Relaxed point defects in Hf3N4 (I-43d)

Each is one defect in a periodic cell, named by the atoms that it adds and removes. Nearby atoms may have rearranged, and its site needn't be the most stable one. Unless it was free, the lattice is the bulk crystal's, which may come from another functional.

One N vacancy (Hf24N31, charge +3), loosely relaxed in r2SCAN:
55
Lattice="-6.7079 -6.7079 0 -6.7079 0 -6.7079 0 -6.7079 -6.7079" pbc="T T T"
N -8.816 -7.929 -12.209
Hf -9.215 -10.054 -11.719
N -11.315 -11.324 -11.323
Hf -6.699 -4.95 -10.811
N -6.253 -7.063 -10.746
N -7.143 -9.61 -10.495
Hf -11.719 -9.21 -10.051
Hf -8.378 -7.518 -10.098
N -9.628 -9.627 -9.635
N -3.79 -7.166 -9.562
N -10.489 -7.139 -9.617
Hf -10.062 -11.716 -9.23
N -7.934 -12.198 -8.824
N -7.933 -5.465 -8.814
N -5.486 -4.583 -8.838
Hf -7.525 -10.086 -8.38
Hf -5.872 -6.722 -8.388
Hf -7.54 -3.348 -8.389
N -12.211 -8.824 -7.936
N -5.469 -8.812 -7.937
N -7.951 -7.947 -7.947
Hf -10.1 -8.368 -7.511
Hf -3.342 -8.382 -7.542
N -9.567 -3.791 -7.169
N -9.614 -10.489 -7.143
N -10.772 -6.262 -7.068
N -3.815 -6.232 -7.147
Hf -4.946 -10.826 -6.722
Hf -8.38 -5.887 -6.714
Hf -1.824 -5.888 -6.701
Hf -5.001 -4.215 -6.722
N -7.06 -10.752 -6.273
N -6.288 -6.278 -6.288
N -7.143 -3.801 -6.24
Hf -6.707 -8.4 -5.884
Hf -6.699 -1.816 -5.906
N -4.583 -8.825 -5.489
N -8.811 -7.929 -5.471
N -4.573 -2.112 -5.471
Hf -4.217 -6.718 -5.003
Hf -2.526 -3.36 -5.014
Hf -10.814 -6.709 -4.95
N -8.831 -5.485 -4.59
N -2.113 -5.467 -4.578
N -4.581 -4.583 -4.587
Hf -6.719 -4.994 -4.212
N -7.161 -9.563 -3.81
N -6.228 -7.138 -3.808
Hf -8.391 -7.544 -3.357
Hf -5.015 -2.534 -3.36
N -2.883 -2.885 -2.896
Hf -3.361 -5.018 -2.547
N -5.466 -4.574 -2.131
Hf -5.903 -6.69 -1.817
N -1.147 -1.144 -1.148

One N vacancy (Hf24N31, charge -3), loosely relaxed in r2SCAN:
55
Lattice="-6.7079 -6.7079 0 -6.7079 0 -6.7079 0 -6.7079 -6.7079" pbc="T T T"
N -8.831 -7.989 -12.192
Hf -9.228 -10.079 -11.693
N -11.27 -11.305 -11.342
Hf -6.7 -5.026 -10.937
N -6.246 -7.105 -10.604
N -7.184 -9.598 -10.451
Hf -11.794 -9.161 -10.069
Hf -8.312 -7.608 -10.073
N -9.716 -9.61 -9.673
N -10.432 -7.161 -9.669
N -3.783 -7.145 -9.583
Hf -10.034 -11.711 -9.185
N -5.475 -4.586 -8.851
N -7.961 -12.233 -8.842
N -7.944 -5.469 -8.85
Hf -5.858 -6.703 -8.401
Hf -7.554 -3.35 -8.387
Hf -7.443 -10.177 -8.131
N -7.945 -7.931 -7.969
N -12.186 -8.837 -7.938
N -5.475 -8.79 -7.938
Hf -10.047 -8.372 -7.63
Hf -3.345 -8.386 -7.575
N -3.854 -6.229 -7.168
N -9.519 -3.824 -7.17
N -9.542 -10.466 -7.147
N -10.608 -6.28 -7.126
Hf -4.924 -10.735 -6.718
Hf -1.733 -6.07 -6.691
Hf -8.371 -5.833 -6.728
Hf -5.014 -4.2 -6.747
N -6.713 -11.729 -6.537
N -6.29 -6.261 -6.313
N -7.123 -3.836 -6.257
Hf -6.716 -8.311 -5.908
Hf -6.683 -1.784 -5.86
N -4.601 -8.794 -5.498
N -8.843 -7.921 -5.465
N -4.584 -2.132 -5.436
Hf -10.794 -6.74 -4.997
Hf -4.197 -6.699 -5.014
Hf -2.605 -3.306 -5.025
N -8.803 -5.473 -4.575
N -2.137 -5.457 -4.624
N -4.61 -4.598 -4.603
Hf -6.705 -5.006 -4.097
N -7.165 -9.648 -3.923
N -6.237 -7.12 -3.752
Hf -8.344 -7.515 -3.363
Hf -5.034 -2.539 -3.328
N -2.908 -2.916 -2.893
Hf -3.358 -5.071 -2.529
N -5.43 -4.531 -2.151
Hf -5.95 -6.622 -1.431
N -1.229 -1.262 -1.235

One N vacancy (Hf24N31, charge +1), loosely relaxed in r2SCAN:
55
Lattice="-6.7079 -6.7079 0 -6.7079 0 -6.7079 0 -6.7079 -6.7079" pbc="T T T"
N -8.807 -7.932 -12.184
Hf -9.208 -10.059 -11.737
N -11.328 -11.331 -11.337
Hf -6.701 -4.99 -10.827
N -6.268 -7.121 -10.596
N -7.141 -9.628 -10.5
Hf -11.728 -9.205 -10.06
Hf -8.387 -7.53 -10.079
N -9.632 -9.634 -9.642
N -10.502 -7.14 -9.631
N -3.782 -7.149 -9.598
Hf -10.06 -11.731 -9.227
N -7.939 -12.177 -8.81
N -7.941 -5.467 -8.815
N -5.465 -4.599 -8.835
Hf -7.542 -10.066 -8.381
Hf -5.867 -6.714 -8.391
Hf -7.555 -3.34 -8.373
N -5.464 -8.818 -7.956
N -7.953 -7.951 -7.952
N -12.184 -8.819 -7.94
Hf -3.35 -8.377 -7.554
Hf -10.079 -8.378 -7.52
N -9.603 -3.781 -7.153
N -9.621 -10.494 -7.141
N -10.591 -6.269 -7.119
N -3.779 -6.255 -7.139
Hf -5.001 -10.857 -6.72
Hf -8.389 -5.879 -6.718
Hf -1.718 -5.88 -6.716
Hf -5.025 -4.197 -6.717
N -7.108 -10.575 -6.283
N -6.278 -6.275 -6.288
N -7.139 -3.772 -6.265
Hf -6.708 -8.387 -5.877
Hf -6.716 -1.708 -5.883
N -4.594 -8.816 -5.469
N -8.817 -7.939 -5.472
N -4.591 -2.088 -5.471
Hf -10.843 -6.711 -4.993
Hf -4.196 -6.706 -5.027
Hf -2.504 -3.36 -5.028
N -8.824 -5.464 -4.597
N -2.091 -5.463 -4.595
N -4.594 -4.594 -4.602
Hf -6.714 -5.016 -4.19
N -7.149 -9.597 -3.799
N -6.268 -7.13 -3.784
Hf -8.377 -7.554 -3.351
Hf -5.027 -2.519 -3.359
N -2.921 -2.923 -2.926
Hf -3.362 -5.026 -2.528
N -5.465 -4.602 -2.108
Hf -5.875 -6.715 -1.719
N -1.235 -1.238 -1.24

One N vacancy (Hf24N31, charge +2, atomic moments summing to 0.6 μB), loosely relaxed in r2SCAN:
55
Lattice="-6.7079 -6.7079 0 -6.7079 0 -6.7079 0 -6.7079 -6.7079" pbc="T T T"
N -8.808 -7.929 -12.197
Hf -9.208 -10.056 -11.733
N -11.333 -11.338 -11.341
Hf -6.705 -4.965 -10.808
N -6.261 -7.089 -10.647
N -7.143 -9.62 -10.501
Hf -11.727 -9.204 -10.055
Hf -8.382 -7.525 -10.088
N -9.635 -9.636 -9.644
N -3.781 -7.159 -9.579
N -10.498 -7.141 -9.627
Hf -10.059 -11.728 -9.224
N -7.934 -12.19 -8.812
N -7.943 -5.465 -8.813
N -5.47 -4.593 -8.835
Hf -7.535 -10.076 -8.379
Hf -5.87 -6.72 -8.39
Hf -7.548 -3.344 -8.382
N -5.468 -8.813 -7.952
N -7.955 -7.951 -7.952
N -12.198 -8.818 -7.936
Hf -10.089 -8.372 -7.516
Hf -3.348 -8.382 -7.549
N -9.584 -3.781 -7.161
N -9.619 -10.494 -7.143
N -10.658 -6.263 -7.091
N -3.791 -6.248 -7.141
Hf -4.967 -10.829 -6.724
Hf -8.386 -5.882 -6.718
Hf -1.762 -5.89 -6.71
Hf -5.014 -4.206 -6.72
N -7.082 -10.636 -6.278
N -6.283 -6.275 -6.289
N -7.139 -3.782 -6.255
Hf -6.71 -8.395 -5.882
Hf -6.709 -1.75 -5.897
N -4.591 -8.82 -5.475
N -8.812 -7.938 -5.472
N -4.586 -2.093 -5.471
Hf -10.816 -6.714 -4.965
Hf -4.21 -6.712 -5.016
Hf -2.512 -3.362 -5.025
N -8.827 -5.47 -4.595
N -2.095 -5.464 -4.591
N -4.589 -4.59 -4.596
Hf -6.717 -5.006 -4.202
N -7.155 -9.58 -3.798
N -6.252 -7.132 -3.792
Hf -8.385 -7.551 -3.354
Hf -5.024 -2.524 -3.361
N -2.908 -2.911 -2.918
Hf -3.362 -5.024 -2.534
N -5.466 -4.593 -2.112
Hf -5.891 -6.704 -1.76
N -1.21 -1.212 -1.213

One N vacancy (Hf24N31, charge -2, atomic moments summing to 0.7 μB), loosely relaxed in r2SCAN:
55
Lattice="-6.7079 -6.7079 0 -6.7079 0 -6.7079 0 -6.7079 -6.7079" pbc="T T T"
N -8.826 -7.973 -12.191
Hf -9.215 -10.067 -11.695
N -11.266 -11.306 -11.327
Hf -6.709 -5.027 -10.924
N -6.248 -7.108 -10.626
N -7.187 -9.606 -10.449
Hf -11.788 -9.183 -10.072
Hf -8.332 -7.605 -10.061
N -9.706 -9.607 -9.666
N -10.455 -7.152 -9.65
N -3.778 -7.148 -9.583
Hf -10.033 -11.704 -9.193
N -5.476 -4.586 -8.852
N -7.952 -12.24 -8.833
N -7.947 -5.465 -8.843
Hf -5.859 -6.706 -8.403
Hf -7.555 -3.351 -8.391
Hf -7.431 -10.173 -8.142
N -7.939 -7.928 -7.97
N -12.18 -8.834 -7.943
N -5.481 -8.809 -7.94
Hf -10.052 -8.381 -7.601
Hf -3.354 -8.386 -7.583
N -3.858 -6.235 -7.172
N -9.512 -3.81 -7.171
N -9.529 -10.478 -7.14
N -10.607 -6.276 -7.112
Hf -4.915 -10.757 -6.711
Hf -1.75 -6.058 -6.687
Hf -8.384 -5.835 -6.732
Hf -5.022 -4.221 -6.74
N -6.696 -11.738 -6.484
N -6.29 -6.259 -6.317
N -7.11 -3.816 -6.254
Hf -6.719 -8.304 -5.914
Hf -6.688 -1.767 -5.883
N -4.606 -8.801 -5.497
N -8.843 -7.914 -5.467
N -4.583 -2.122 -5.448
Hf -10.79 -6.733 -4.984
Hf -4.208 -6.709 -5.012
Hf -2.599 -3.306 -5.024
N -8.799 -5.466 -4.583
N -2.146 -5.46 -4.614
N -4.611 -4.595 -4.6
Hf -6.712 -5.003 -4.103
N -7.17 -9.65 -3.918
N -6.245 -7.121 -3.755
Hf -8.347 -7.529 -3.358
Hf -5.04 -2.533 -3.344
N -2.91 -2.906 -2.898
Hf -3.355 -5.054 -2.552
N -5.428 -4.542 -2.145
Hf -5.922 -6.626 -1.511
N -1.228 -1.267 -1.226

One Hf vacancy (Hf23N32, charge -4), loosely relaxed in r2SCAN:
55
Lattice="-6.7079 -6.7079 0 -6.7079 0 -6.7079 0 -6.7079 -6.7079" pbc="T T T"
N -13.082 -12.967 -13.052
N -8.776 -7.957 -12.186
Hf -9.167 -10.045 -11.757
N -11.264 -11.185 -11.271
Hf -6.579 -5.096 -10.952
N -7.084 -9.605 -10.468
N -6.373 -7.155 -10.427
Hf -11.722 -9.214 -10.085
Hf -8.43 -7.585 -10.045
N -9.602 -9.624 -9.661
N -10.506 -7.136 -9.682
N -3.829 -7.165 -9.518
Hf -10.137 -11.782 -9.419
N -7.999 -12.142 -8.839
N -5.458 -4.612 -8.809
N -7.995 -5.455 -8.741
Hf -7.549 -10.06 -8.384
Hf -5.934 -6.683 -8.366
Hf -7.549 -3.352 -8.385
N -12.166 -8.801 -7.958
N -5.485 -8.783 -7.955
N -7.998 -7.979 -7.931
Hf -3.384 -8.365 -7.521
Hf -10.137 -8.335 -7.348
N -10.539 -6.248 -7.253
N -9.603 -10.496 -7.11
N -3.799 -6.277 -7.09
N -9.64 -3.78 -7.121
Hf -4.964 -11.113 -6.668
Hf -1.724 -5.829 -6.725
Hf -5.015 -4.2 -6.684
Hf -8.519 -5.919 -6.635
N -7.084 -10.518 -6.3
N -6.316 -6.262 -6.281
N -7.1 -3.715 -6.275
Hf -6.674 -8.417 -5.912
Hf -6.58 -1.61 -5.817
N -4.587 -8.761 -5.462
N -8.72 -8.017 -5.482
N -4.556 -2.227 -5.499
Hf -4.205 -6.705 -5.032
Hf -2.458 -3.368 -5.013
N -2.068 -5.455 -4.584
N -8.719 -5.396 -4.58
N -4.586 -4.651 -4.6
Hf -6.671 -4.997 -4.151
N -7.099 -9.7 -3.785
N -6.315 -7.153 -3.783
Hf -8.518 -7.494 -3.427
Hf -4.963 -2.299 -3.393
N -2.932 -2.926 -2.941
Hf -3.383 -5.048 -2.541
N -5.484 -4.63 -2.106
Hf -5.933 -6.729 -1.7
N -1.287 -1.25 -1.321

One interstitial N atom (Hf24N33, charge +1), loosely relaxed in r2SCAN:
57
Lattice="-6.7079 -6.7079 0 -6.7079 0 -6.7079 0 -6.7079 -6.7079" pbc="T T T"
N -13.279 -13.194 -13.319
N -12.654 -12.851 -12.253
N -8.821 -7.942 -12.191
Hf -9.23 -10.052 -11.744
N -11.191 -11.199 -11.219
Hf -6.714 -4.938 -10.722
N -7.145 -9.639 -10.525
N -6.314 -7.172 -10.504
Hf -11.704 -9.241 -10.076
Hf -8.423 -7.552 -10.093
N -9.592 -9.582 -9.607
N -3.767 -7.157 -9.599
N -10.536 -7.139 -9.639
Hf -10.056 -11.715 -9.267
N -7.973 -12.169 -8.852
N -7.952 -5.459 -8.826
N -5.486 -4.602 -8.84
Hf -7.526 -10.077 -8.391
Hf -5.875 -6.724 -8.377
Hf -7.58 -3.336 -8.378
N -12.164 -8.856 -7.954
N -5.474 -8.826 -7.969
N -7.944 -7.94 -7.953
Hf -3.362 -8.372 -7.559
Hf -10.064 -8.392 -7.523
N -10.535 -6.26 -7.154
N -3.856 -6.267 -7.159
N -9.617 -3.775 -7.158
N -9.622 -10.517 -7.138
Hf -8.39 -5.868 -6.75
Hf -4.985 -10.851 -6.691
Hf -1.84 -5.798 -6.707
Hf -5.014 -4.231 -6.739
N -7.113 -10.517 -6.28
N -6.277 -6.273 -6.298
N -7.149 -3.82 -6.288
Hf -6.728 -8.401 -5.886
Hf -6.699 -1.807 -5.923
N -4.601 -8.819 -5.498
N -8.819 -7.944 -5.479
N -4.583 -2.096 -5.472
Hf -10.705 -6.713 -4.975
Hf -4.271 -6.717 -5.029
Hf -2.531 -3.337 -5.015
N -8.817 -5.474 -4.628
N -2.108 -5.442 -4.575
N -4.614 -4.593 -4.606
Hf -6.739 -5.008 -4.225
N -7.168 -9.568 -3.783
N -6.263 -7.142 -3.848
Hf -5.036 -2.52 -3.369
Hf -8.351 -7.567 -3.322
N -2.944 -2.93 -2.939
Hf -3.35 -5.011 -2.545
N -5.463 -4.599 -2.101
Hf -5.787 -6.739 -1.829
N -1.292 -1.312 -1.291

One interstitial N atom (Hf24N33, charge +3), loosely relaxed in r2SCAN:
57
Lattice="-6.7079 -6.7079 0 -6.7079 0 -6.7079 0 -6.7079 -6.7079" pbc="T T T"
N -12.959 -12.963 -12.949
N -8.826 -7.908 -12.177
Hf -9.23 -10.136 -11.808
N -11.208 -11.285 -11.337
Hf -6.488 -4.957 -10.98
N -7.124 -9.688 -10.505
N -6.235 -7.198 -10.498
Hf -8.362 -7.975 -10.055
N -8.364 -5.909 -10.095
Hf -11.711 -9.179 -10.045
N -9.621 -9.689 -9.634
N -10.51 -7.192 -9.636
N -3.79 -7.134 -9.622
Hf -10.064 -11.746 -9.209
N -8 -5.267 -8.979
N -5.495 -4.61 -8.85
N -7.957 -12.206 -8.812
Hf -5.794 -6.768 -8.399
Hf -7.522 -3.242 -8.404
Hf -7.505 -10.144 -8.31
N -12.188 -8.826 -7.942
N -5.449 -8.842 -7.936
N -7.922 -7.932 -7.947
Hf -3.339 -8.376 -7.558
Hf -10.066 -8.38 -7.549
N -10.491 -6.254 -7.195
N -9.614 -3.813 -7.183
N -9.597 -10.517 -7.124
N -3.778 -6.271 -7.14
Hf -5.005 -10.873 -6.721
Hf -8.356 -5.875 -6.695
Hf -1.679 -5.881 -6.716
Hf -5.026 -4.24 -6.712
N -6.253 -6.265 -6.304
N -7.151 -3.805 -6.285
N -7.12 -10.519 -6.236
Hf -6.696 -8.383 -5.873
Hf -6.684 -1.669 -5.867
N -4.586 -8.844 -5.493
N -8.821 -7.897 -5.494
N -4.56 -2.119 -5.481
Hf -10.847 -6.74 -5.058
Hf -4.233 -6.782 -5.03
Hf -2.528 -3.23 -5.013
N -8.79 -5.498 -4.622
N -4.555 -4.621 -4.571
N -2.058 -5.265 -4.48
Hf -6.679 -5.038 -4.201
N -7.109 -9.592 -3.812
N -6.246 -7.141 -3.804
Hf -8.375 -7.489 -3.364
Hf -5.038 -2.476 -3.366
N -2.931 -2.883 -2.906
Hf -3.555 -4.984 -2.462
N -5.542 -4.576 -2.09
Hf -5.906 -6.741 -1.651
N -1.22 -1.193 -1.238

One interstitial N atom (Hf24N33, charge -1), loosely relaxed in r2SCAN:
57
Lattice="-6.7079 -6.7079 0 -6.7079 0 -6.7079 0 -6.7079 -6.7079" pbc="T T T"
N -13.311 -13.293 -13.305
N -12.494 -12.51 -12.494
N -8.852 -7.981 -12.168
Hf -9.234 -10.062 -11.721
N -11.148 -11.16 -11.154
Hf -6.657 -4.997 -10.789
N -7.144 -9.651 -10.522
N -6.319 -7.192 -10.431
Hf -11.714 -9.229 -10.058
Hf -8.393 -7.55 -10.075
N -10.529 -7.143 -9.656
N -9.583 -9.58 -9.584
N -3.782 -7.146 -9.604
Hf -10.064 -11.718 -9.24
N -7.983 -12.158 -8.853
N -7.962 -5.465 -8.82
N -5.487 -4.614 -8.82
Hf -7.552 -10.073 -8.389
Hf -5.883 -6.743 -8.392
Hf -7.572 -3.353 -8.389
N -12.172 -8.852 -7.974
N -5.468 -8.815 -7.961
N -7.953 -7.951 -7.945
Hf -3.351 -8.386 -7.554
Hf -10.073 -8.386 -7.538
N -10.447 -6.302 -7.198
N -9.654 -10.518 -7.137
N -3.831 -6.284 -7.148
N -9.6 -3.782 -7.148
Hf -4.992 -10.812 -6.675
Hf -8.391 -5.881 -6.744
Hf -1.793 -5.845 -6.703
Hf -5.027 -4.237 -6.734
N -7.189 -10.457 -6.311
N -6.279 -6.28 -6.28
N -7.145 -3.828 -6.288
Hf -6.74 -8.399 -5.887
Hf -6.706 -1.781 -5.87
N -4.619 -8.817 -5.484
N -8.817 -7.965 -5.47
N -4.592 -2.079 -5.459
Hf -10.782 -6.667 -4.996
Hf -4.244 -6.731 -5.028
Hf -2.513 -3.361 -5.031
N -8.813 -5.492 -4.622
N -2.092 -5.462 -4.59
N -4.611 -4.611 -4.613
Hf -6.735 -5.016 -4.233
N -7.148 -9.606 -3.788
N -6.289 -7.142 -3.826
Hf -8.387 -7.566 -3.352
Hf -5.04 -2.51 -3.358
N -2.948 -2.944 -2.947
Hf -3.362 -5.041 -2.525
N -5.459 -4.595 -2.092
Hf -5.856 -6.708 -1.789
N -1.312 -1.313 -1.314

One interstitial N atom (Hf24N33, charge -3), loosely relaxed in r2SCAN:
57
Lattice="-6.7079 -6.7079 0 -6.7079 0 -6.7079 0 -6.7079 -6.7079" pbc="T T T"
N -12.667 -12.841 -13.165
N -9.157 -8.101 -12.3
Hf -9.255 -10.075 -11.76
N -7.533 -6.725 -11.732
N -11.273 -11.321 -11.254
Hf -6.684 -5.119 -10.832
N -7.183 -9.604 -10.506
N -5.94 -7.269 -10.309
Hf -11.768 -9.268 -10.059
Hf -8.42 -7.595 -10.133
N -9.627 -9.626 -9.624
N -10.533 -7.174 -9.639
N -3.641 -7.092 -9.573
Hf -10.033 -11.74 -9.185
N -7.913 -5.473 -8.859
N -7.931 -12.16 -8.809
N -5.469 -4.586 -8.814
Hf -7.562 -10.064 -8.381
Hf -5.802 -6.719 -8.353
Hf -7.566 -3.353 -8.389
N -12.172 -8.821 -7.961
N -7.932 -7.961 -7.961
N -5.45 -8.852 -7.921
Hf -10.037 -8.375 -7.581
Hf -3.339 -8.388 -7.533
N -9.63 -10.491 -7.151
N -10.36 -6.313 -7.197
N -9.639 -3.807 -7.17
N -3.832 -6.232 -7.139
Hf -5.064 -10.906 -6.709
Hf -8.357 -5.876 -6.727
Hf -5.058 -4.15 -6.716
Hf -1.714 -5.841 -6.623
N -7.181 -10.507 -6.272
N -7.169 -3.769 -6.281
N -6.29 -6.275 -6.243
Hf -6.741 -8.406 -5.871
Hf -6.677 -1.6 -5.943
N -8.804 -7.909 -5.465
N -4.561 -2.091 -5.52
N -4.732 -8.872 -5.414
Hf -10.809 -6.705 -5.029
Hf -4.295 -6.71 -5.034
Hf -2.545 -3.33 -5.017
N -8.805 -5.494 -4.603
N -4.729 -4.545 -4.649
N -2.435 -5.298 -4.491
Hf -6.742 -5.006 -4.192
N -7.17 -9.641 -3.786
N -6.288 -7.133 -3.82
Hf -5.067 -2.504 -3.357
Hf -8.353 -7.535 -3.335
N -2.931 -2.894 -2.899
Hf -3.34 -5.023 -2.544
N -5.453 -4.556 -2.148
Hf -5.805 -6.687 -1.706
N -1.199 -1.231 -1.208

One interstitial N atom (Hf24N33, charge +2, atomic moments summing to 0.8 μB), loosely relaxed in r2SCAN:
57
Lattice="-6.7079 -6.7079 0 -6.7079 0 -6.7079 0 -6.7079 -6.7079" pbc="T T T"
N -12.964 -12.973 -12.958
N -8.822 -7.911 -12.172
Hf -9.238 -10.13 -11.81
N -11.218 -11.286 -11.336
Hf -6.532 -4.997 -11.003
N -7.13 -9.678 -10.497
N -6.202 -7.222 -10.504
Hf -11.715 -9.198 -10.055
Hf -8.364 -7.946 -10.059
N -8.354 -5.893 -10.093
N -9.615 -9.677 -9.641
N -10.531 -7.216 -9.627
N -3.774 -7.129 -9.613
Hf -10.056 -11.734 -9.22
N -8.045 -5.253 -8.882
N -7.951 -12.193 -8.81
N -5.47 -4.62 -8.844
Hf -5.792 -6.76 -8.413
Hf -7.514 -3.244 -8.403
Hf -7.499 -10.132 -8.317
N -12.188 -8.835 -7.939
N -5.438 -8.836 -7.94
N -7.918 -7.931 -7.949
Hf -10.065 -8.381 -7.565
Hf -3.34 -8.374 -7.554
N -10.494 -6.264 -7.185
N -9.632 -3.796 -7.164
N -9.601 -10.512 -7.124
N -3.775 -6.276 -7.13
Hf -5.008 -10.87 -6.714
Hf -8.359 -5.881 -6.709
Hf -1.685 -5.88 -6.712
Hf -5.022 -4.243 -6.711
N -7.104 -10.505 -6.26
N -6.26 -6.273 -6.31
N -7.154 -3.809 -6.283
Hf -6.698 -8.383 -5.878
Hf -6.683 -1.675 -5.862
N -4.595 -8.83 -5.483
N -8.817 -7.896 -5.493
N -4.557 -2.123 -5.485
Hf -10.853 -6.734 -5.05
Hf -4.236 -6.765 -5.015
Hf -2.534 -3.232 -5.016
N -8.796 -5.489 -4.617
N -2.023 -5.246 -4.555
N -4.575 -4.625 -4.575
Hf -6.685 -5.028 -4.204
N -7.108 -9.609 -3.806
N -6.261 -7.135 -3.81
Hf -8.371 -7.484 -3.361
Hf -5.038 -2.487 -3.362
N -2.934 -2.895 -2.912
Hf -3.511 -5.018 -2.447
N -5.527 -4.579 -2.083
Hf -5.9 -6.74 -1.664
N -1.221 -1.194 -1.235

One interstitial N atom (Hf24N33, charge -2, atomic moments summing to 0.8 μB), loosely relaxed in r2SCAN:
57
Lattice="-6.7079 -6.7079 0 -6.7079 0 -6.7079 0 -6.7079 -6.7079" pbc="T T T"
N -12.686 -12.877 -13.143
N -9.148 -8.078 -12.255
Hf -9.257 -10.079 -11.76
N -7.546 -6.768 -11.703
N -11.283 -11.311 -11.258
Hf -6.71 -5.096 -10.823
N -7.174 -9.585 -10.511
N -5.944 -7.207 -10.345
Hf -11.763 -9.253 -10.061
Hf -8.411 -7.63 -10.09
N -9.621 -9.625 -9.62
N -10.522 -7.18 -9.632
N -3.665 -7.116 -9.564
Hf -10.043 -11.736 -9.201
N -7.921 -5.482 -8.875
N -7.93 -12.161 -8.815
N -5.475 -4.584 -8.821
Hf -7.54 -10.065 -8.379
Hf -5.797 -6.715 -8.356
Hf -7.58 -3.355 -8.392
N -12.177 -8.826 -7.958
N -5.455 -8.847 -7.932
N -7.928 -7.963 -7.945
Hf -10.048 -8.382 -7.559
Hf -3.35 -8.382 -7.527
N -9.622 -10.496 -7.152
N -10.378 -6.294 -7.205
N -9.634 -3.804 -7.17
N -3.811 -6.225 -7.144
Hf -5.053 -10.914 -6.71
Hf -8.36 -5.874 -6.725
Hf -5.051 -4.164 -6.717
Hf -1.68 -5.814 -6.64
N -7.175 -10.525 -6.263
N -7.172 -3.779 -6.282
N -6.276 -6.27 -6.249
Hf -6.702 -1.636 -5.965
Hf -6.744 -8.399 -5.874
N -8.813 -7.905 -5.471
N -4.572 -2.097 -5.52
N -4.715 -8.872 -5.442
Hf -10.837 -6.701 -5.031
Hf -4.264 -6.708 -5.036
Hf -2.546 -3.323 -5.018
N -8.815 -5.491 -4.595
N -4.716 -4.54 -4.626
N -2.422 -5.306 -4.542
Hf -6.743 -5.01 -4.188
N -7.17 -9.633 -3.788
N -6.279 -7.136 -3.818
Hf -5.049 -2.493 -3.362
Hf -8.354 -7.534 -3.338
N -2.924 -2.897 -2.9
Hf -3.352 -5.025 -2.556
N -5.455 -4.556 -2.144
Hf -5.795 -6.688 -1.702
N -1.207 -1.228 -1.195

One interstitial Hf atom (Hf25N32, charge +4), loosely relaxed in r2SCAN:
57
Lattice="-6.7079 -6.7079 0 -6.7079 0 -6.7079 0 -6.7079 -6.7079" pbc="T T T"
N -12.989 -12.952 -12.966
N -8.754 -7.918 -11.992
Hf -9.256 -10.234 -11.931
N -11.215 -11.297 -11.429
Hf -6.451 -4.724 -11.026
N -7.044 -9.774 -10.459
N -6.272 -7.083 -10.495
Hf -8.241 -6.431 -10.31
Hf -11.767 -9.087 -10.03
Hf -8.585 -8.638 -9.904
N -9.889 -9.944 -9.771
N -10.246 -7.104 -9.716
N -3.799 -7.149 -9.622
Hf -10.081 -11.836 -9.124
N -7.925 -12.187 -8.802
N -5.463 -4.571 -8.826
N -7.988 -5.278 -8.714
Hf -5.856 -6.689 -8.406
Hf -7.53 -3.272 -8.347
Hf -7.35 -10.223 -8.177
N -5.471 -8.802 -7.963
N -7.985 -8.032 -8.006
N -12.147 -8.758 -7.95
Hf -3.389 -8.322 -7.606
Hf -10.109 -8.332 -7.419
N -10.508 -6.236 -7.165
N -9.646 -3.74 -7.227
N -9.622 -10.464 -7.144
N -3.778 -6.256 -7.128
Hf -4.952 -10.876 -6.738
Hf -8.354 -5.917 -6.723
Hf -1.68 -5.864 -6.726
Hf -5.038 -4.181 -6.711
N -6.268 -6.265 -6.299
N -7.159 -3.751 -6.264
N -7.009 -10.464 -6.214
Hf -6.656 -8.347 -5.877
Hf -6.724 -1.632 -5.838
N -4.577 -8.777 -5.497
N -8.802 -7.882 -5.509
N -4.588 -2.068 -5.464
Hf -2.593 -3.189 -5.051
Hf -10.872 -6.69 -5.028
Hf -4.225 -6.712 -5.048
N -2.06 -5.115 -4.807
N -8.781 -5.499 -4.622
N -4.589 -4.581 -4.582
Hf -6.682 -5.066 -4.205
N -7.122 -9.513 -3.787
N -6.183 -7.12 -3.753
Hf -8.344 -7.522 -3.363
Hf -5.044 -2.458 -3.368
N -2.924 -2.853 -2.927
Hf -3.484 -4.871 -2.46
N -5.487 -4.586 -2.063
Hf -5.916 -6.684 -1.594
N -1.256 -1.192 -1.188

One interstitial Hf atom (Hf25N32, charge +3, atomic moments summing to 0.9 μB), loosely relaxed in r2SCAN:
57
Lattice="-6.7079 -6.7079 0 -6.7079 0 -6.7079 0 -6.7079 -6.7079" pbc="T T T"
N -12.996 -12.963 -12.97
N -8.756 -7.966 -11.996
Hf -9.298 -10.176 -11.91
N -11.248 -11.305 -11.41
Hf -6.486 -4.736 -10.994
N -6.99 -9.782 -10.464
N -6.295 -7.116 -10.493
Hf -8.309 -6.497 -10.391
Hf -11.781 -9.063 -10.042
N -9.937 -9.88 -9.823
Hf -8.484 -8.674 -9.774
N -10.268 -7.098 -9.705
N -3.793 -7.129 -9.625
Hf -10.064 -11.778 -9.156
N -7.917 -12.179 -8.812
N -7.983 -5.31 -8.761
N -5.47 -4.58 -8.824
Hf -5.874 -6.688 -8.423
Hf -7.544 -3.283 -8.358
Hf -7.244 -10.238 -8.187
N -5.438 -8.816 -7.978
N -12.146 -8.759 -7.946
N -7.919 -8.029 -7.898
Hf -3.387 -8.322 -7.601
Hf -10.115 -8.333 -7.412
N -9.631 -10.464 -7.157
N -9.638 -3.743 -7.221
N -3.78 -6.257 -7.127
N -10.496 -6.239 -7.147
Hf -4.954 -10.889 -6.717
Hf -8.351 -5.89 -6.72
Hf -1.688 -5.855 -6.746
Hf -5.036 -4.182 -6.721
N -6.263 -6.251 -6.294
N -7.158 -3.75 -6.276
N -7.034 -10.459 -6.173
Hf -6.69 -8.348 -5.889
Hf -6.727 -1.644 -5.837
N -4.588 -8.773 -5.509
N -8.81 -7.867 -5.488
N -4.573 -2.061 -5.476
Hf -4.259 -6.701 -5.066
Hf -2.575 -3.191 -5.061
Hf -10.871 -6.679 -5.025
N -2.081 -5.125 -4.832
N -8.792 -5.469 -4.621
N -4.591 -4.574 -4.589
Hf -6.687 -5.061 -4.213
N -7.135 -9.511 -3.773
N -6.196 -7.108 -3.76
Hf -8.351 -7.514 -3.352
Hf -5.017 -2.454 -3.385
N -2.918 -2.859 -2.928
Hf -3.466 -4.885 -2.442
N -5.453 -4.621 -2.059
Hf -5.911 -6.687 -1.601
N -1.258 -1.193 -1.2
